Relaxed point defects in WCu2Te4 (P-42c)

Each is one defect in a periodic cell, named by the atoms that it adds and removes. Nearby atoms may have rearranged, and its site needn't be the most stable one. Unless it was free, the lattice is the bulk crystal's, which may come from another functional.

One Cu vacancy (Cu19Te40W10), relaxed in r2SCAN+rVV10:
69
Lattice="5.8332 0 11.4718 -11.6664 -5.8332 0 29.1659 0 0" pbc="T T T"
Cu 5.831 -5.83 0.006
Cu 17.465 -5.826 0.006
Cu 5.874 -0.014 0.006
Te -4.329 -4.271 1.409
Te 1.47 -4.268 1.43
Te 7.274 -4.268 1.439
Te 13.093 -4.281 1.435
Te -1.502 -1.56 1.411
Te 10.242 -1.55 1.433
Te 16.059 -1.563 1.44
Te 21.865 -1.564 1.428
Te 18.946 -4.357 1.479
Te 4.387 -1.474 1.478
W -5.768 -5.832 2.866
Cu -2.877 -5.821 2.872
W 0.024 -5.825 2.865
Cu 2.93 -5.828 2.867
W 17.436 -5.831 2.867
W 17.5 0 2.87
Cu 20.404 -0.005 2.864
W 23.31 -0.007 2.865
Cu 26.211 -0.012 2.873
Te 21.882 -4.365 4.256
Te -1.41 -4.254 4.289
Te 4.392 -4.267 4.3
Te 10.202 -4.283 4.304
Te 15.987 -4.277 4.322
Te 7.347 -1.553 4.322
Te 18.945 -1.565 4.298
Te 24.744 -1.578 4.291
Te 1.453 -1.465 4.256
Te 13.132 -1.548 4.305
Cu -5.795 -5.827 5.732
Cu 0.009 -5.824 5.735
Cu 5.839 -5.83 5.736
Cu 23.323 -0.008 5.737
Cu 29.124 -0.011 5.731
Te -4.258 -4.38 7.195
Te 1.557 -4.361 7.163
Te 7.399 -4.381 7.17
Te 13.219 -4.396 7.168
Te 19.032 -4.393 7.156
Te 21.772 -1.457 7.172
Te 27.582 -1.457 7.189
Te 4.296 -1.448 7.152
Te 10.121 -1.44 7.171
Te 15.948 -1.443 7.172
W -5.832 -5.831 8.604
W 0.02 -5.829 8.602
W 5.843 -5.831 8.602
Cu -0.01 -2.917 8.608
Cu 5.842 -2.912 8.604
Cu 11.676 -2.916 8.601
Cu 17.499 -2.918 8.608
Cu 23.328 -2.919 8.608
W 23.325 -0.003 8.607
W 29.147 0 8.6
Te 4.289 -4.382 10.035
Te 10.116 -4.371 10.042
Te 15.932 -4.378 10.037
Te 21.754 -4.388 10.013
Te 13.252 -1.451 10.013
Te 19.067 -1.452 10.03
Te 24.879 -1.454 10.044
Te 30.715 -1.442 10.029
Te -1.538 -4.4 10.051
Te 7.381 -1.441 10.054
Cu 5.853 -5.828 11.47
Cu 29.15 -0.004 11.47
